Relaxed crystal structures

Ba7LaO8 (Fm-3m), relaxed in r2SCAN+rVV10:
{"group": "Fm-3m", "cell": {"a": 10.913}, "sites": [["La", "4a", 0, 0, 0], ["Ba", "4b", 0.5, 0.5, 0.5], ["Ba", "24d", 0, 0.25, 0.25], ["O", "24e", 0.2325, 0, 0], ["O", "8c", 0.25, 0.25, 0.25]]}

BaRuGeO (P4/nmm), relaxed in r2SCAN+rVV10:
{"group": "P4/nmm", "origin": 2, "cell": {"a": 4.196, "c": 8.623}, "sites": [["Ru", "2a", 0.75, 0.25, 0], ["Ge", "2c", 0.25, 0.25, 0.1362], ["O", "2c", 0.25, 0.25, 0.3578], ["Ba", "2c", 0.25, 0.25, 0.6633]]}

BaCoGeO (P4/nmm), relaxed in r2SCAN+rVV10:
{"group": "P4/nmm", "origin": 2, "cell": {"a": 3.96, "c": 8.811}, "sites": [["Co", "2a", 0.75, 0.25, 0], ["Ge", "2c", 0.25, 0.25, 0.1332], ["O", "2c", 0.25, 0.25, 0.3548], ["Ba", "2c", 0.25, 0.25, 0.663]]}

BaNiGeO (P4/nmm), relaxed in r2SCAN+rVV10:
{"group": "P4/nmm", "origin": 2, "cell": {"a": 4, "c": 8.779}, "sites": [["Ni", "2a", 0.75, 0.25, 0], ["Ge", "2c", 0.25, 0.25, 0.1346], ["O", "2c", 0.25, 0.25, 0.3558], ["Ba", "2c", 0.25, 0.25, 0.6628]]}

BaCuGeO (P4/nmm), relaxed in r2SCAN+rVV10:
{"group": "P4/nmm", "origin": 2, "cell": {"a": 4.086, "c": 8.769}, "sites": [["Cu", "2a", 0.75, 0.25, 0], ["Ge", "2c", 0.25, 0.25, 0.1425], ["O", "2c", 0.25, 0.25, 0.3612], ["Ba", "2c", 0.25, 0.25, 0.6634]]}

BaZnGeO (P4/nmm), relaxed in r2SCAN+rVV10:
{"group": "P4/nmm", "origin": 2, "cell": {"a": 4.26, "c": 8.69}, "sites": [["Zn", "2a", 0.75, 0.25, 0], ["Ge", "2c", 0.25, 0.25, 0.1532], ["O", "2c", 0.25, 0.25, 0.3698], ["Ba", "2c", 0.25, 0.25, 0.6642]]}

Ba3Cu2Ge2O3 (I4/mmm), relaxed in r2SCAN+rVV10:
{"group": "I4/mmm", "cell": {"a": 4.041, "c": 23.103}, "sites": [["Cu", "4d", 0, 0.5, 0.25], ["Ge", "4e", 0, 0, 0.1953], ["O", "4e", 0, 0, 0.1125], ["Ba", "4e", 0, 0, 0.3803], ["Ba", "2a", 0, 0, 0], ["O", "2b", 0, 0, 0.5]]}

BaCu3GeO (I4/mmm), relaxed in r2SCAN+rVV10:
{"group": "I4/mmm", "cell": {"a": 4.089, "c": 23.009}, "sites": [["Cu", "2a", 0, 0, 0], ["Cu", "2b", 0, 0, 0.5], ["Cu", "8g", 0, 0.5, 0.0609], ["Ge", "4e", 0, 0, 0.114], ["O", "4e", 0, 0, 0.1972], ["Ba", "4e", 0, 0, 0.3125]]}

BaIrGeO (P4/nmm), relaxed in r2SCAN+rVV10:
{"group": "P4/nmm", "origin": 2, "cell": {"a": 4.151, "c": 8.747}, "sites": [["Ir", "2a", 0.75, 0.25, 0], ["Ge", "2c", 0.25, 0.25, 0.1438], ["O", "2c", 0.25, 0.25, 0.36], ["Ba", "2c", 0.25, 0.25, 0.6633]]}

BaCuGeO (P4/nmm), relaxed in r2SCAN+rVV10:
{"group": "P4/nmm", "origin": 2, "cell": {"a": 4.347, "c": 9.134}, "sites": [["O", "2a", 0.75, 0.25, 0], ["Cu", "2b", 0.75, 0.25, 0.5], ["Ba", "2c", 0.25, 0.25, 0.1365], ["Ge", "2c", 0.25, 0.25, 0.6127]]}

BaCuGeO (I4/mmm), relaxed in r2SCAN+rVV10:
{"group": "I4/mmm", "cell": {"a": 4.069, "c": 17.845}, "sites": [["Cu", "4c", 0, 0.5, 0], ["Ge", "4e", 0, 0, 0.0756], ["O", "4e", 0, 0, 0.183], ["Ba", "4e", 0, 0, 0.3312]]}
